Computed properties of Cs2KInCl4 (Cm)

This crystal was modelled from Cs3TlF4 (R3m; itself a constructed crystal) by replacing Tl by In, then replacing 33.3% of the Cs by K in an ordered pattern, then replacing F by Cl.

VASP relaxed the cell in r2SCAN, with PBE PAW potentials (Cl, K_sv, In_d, Cs_sv), a 520 eV cutoff, Gaussian smearing of 0.02 eV. A copy was also relaxed with the hybrid HSE06 (VASP) and PBEsol (GPAW).

Computing times, on virtual CPUs of a shared Intel Xeon server
Method | k-points | One run
r2SCAN (VASP) | 4×4×4 | not given
r2SCAN (GPAW) | 4×4×4 | 8.6 min on 4 CPUs
PBEsol (GPAW) | 4×4×4 | 3 min on 2 CPUs
SCAN (GPAW) | 4×4×4 | 10 min on 4 CPUs
M08-SO (VASP) | 2×2×2 | not given
HSE06 (VASP) | 3×3×3 | not given
One run is the wall time to compute the 8-atom cell from scratch, at fixed geometry with those k-points, plus any analysis of its bands, orbitals and charges, which differs between methods. Semilocal runs correct the energies, forces and stresses of HSE06 (VASP) for a coarse k-mesh, and a single run's time leaves them out.

The HSE06 k-mesh is coarse, which can put its gap about 0.05 eV off.

data_Cs2KInCl4
_symmetry_space_group_name_H-M 'Cm'
_symmetry_Int_Tables_number 8
_cell_length_a 9.429
_cell_length_b 9.667
_cell_length_c 6.689
_cell_angle_alpha 90
_cell_angle_beta 94.33
_cell_angle_gamma 90
loop_
_atom_site_label
_atom_site_fract_x
_atom_site_fract_y
_atom_site_fract_z
Cl1 0.8335 0 0.8248
Cl2 0.3234 0 0.9453
Cl3 0.1345 0.2077 0.3339
K1 0.8545 0 0.325
Cs1 0.0737 0.2585 0.8265
In1 0.3437 0 0.3555

At 0 K, PBEsol finds no imaginary vibration at the zone centre, though the machine-learned potential SevenNet-0 finds a vibration that is very soft or unstable.

Property | r2SCAN | HSE06 | PBEsol
Band gap (eV) | 3.38 | 3.79 | 2.85
Formation energy (eV/atom) | −1.891 | −1.749 | −1.693
Volume per atom (Å³) | 38.00 | 39.36 | 36.53
Bulk modulus (GPa) | 12 | n/a | 12
Harmonic-mean electron mass (m_e) | 1.044 | n/a | 0.942

In r2SCAN the gap is direct; the valence edge is mainly In s and Cl p; the conduction edge is mainly In p. M08-SO typically makes a semiconductor's gap 1.7 eV too wide. The hybrid M08-SO in the program VASP disagrees on the band gap, giving 5.69 eV.